Relaxed crystal structures

Li2OsO4 (P-1), relaxed in r2SCAN+rVV10:
{"group": "P-1", "cell": {"a": 5.18, "b": 5.37, "c": 5.727, "alpha": 115.16, "beta": 90.36, "gamma": 91.92}, "sites": [["Li", "2i", 0.2004, 0.0867, 0.1714], ["Li", "2i", 0.2859, 0.8432, 0.5109], ["Os", "2i", 0.2454, 0.4757, 0.8389], ["O", "2i", 0.0806, 0.7177, 0.2019], ["O", "2i", 0.1498, 0.7659, 0.7825], ["O", "2i", 0.3475, 0.2244, 0.5287], ["O", "2i", 0.4073, 0.3223, 0.0455]]}

MnRh2O4 (Fd-3m), relaxed in r2SCAN+rVV10:
{"group": "Fd-3m", "origin": 2, "cell": {"a": 8.584}, "sites": [["Mn", "8a", 0.125, 0.125, 0.125], ["Rh", "16d", 0.5, 0.5, 0.5], ["O", "32e", 0.2616, 0.2616, 0.2616]]}

Sr2V3O9 (Cc), relaxed in r2SCAN+rVV10:
{"group": "Cc", "cell": {"a": 7.527, "b": 16.19, "c": 6.91, "beta": 120}, "sites": [["Sr", "4a", 0, 0.0482, 0], ["Sr", "4a", 0.0031, 0.3742, 0.5002], ["V", "4a", 0.0013, 0.4211, 0.0003], ["V", "4a", 0.0019, 0.1602, 0.5023], ["V", "4a", 0.2195, 0.2449, 0.2188], ["O", "4a", 0.0005, 0.2127, 0.0074], ["O", "4a", 0.1157, 0.0987, 0.7301], ["O", "4a", 0.1442, 0.3601, 0.2389], ["O", "4a", 0.1648, 0.482, 0.9704], ["O", "4a", 0.1717, 0.2238, 0.4743], ["O", "4a", 0.3312, 0.2746, 0.0245], ["O", "4a", 0.3373, 0.0193, 0.5322], ["O", "4a", 0.3602, 0.1389, 0.2596], ["O", "4a", 0.3886, 0.4028, 0.7774]]}

V2P3O10 (P21/m), relaxed in r2SCAN+rVV10:
{"group": "P2_1/m", "cell": {"a": 4.729, "b": 8.264, "c": 8.909, "beta": 98.32}, "sites": [["V", "4f", 0.0388, 0.0777, 0.3367], ["P", "2e", 0.3294, 0.25, 0.8143], ["P", "2e", 0.4631, 0.25, 0.1492], ["P", "2e", 0.6051, 0.25, 0.5448], ["O", "2e", 0.2962, 0.25, 0.4628], ["O", "2e", 0.5117, 0.25, 0.9754], ["O", "2e", 0.5934, 0.25, 0.7195], ["O", "2e", 0.7795, 0.25, 0.2283], ["O", "4f", 0.1654, 0.0972, 0.785], ["O", "4f", 0.2344, 0.5965, 0.4884], ["O", "4f", 0.3141, 0.0959, 0.1821]]}
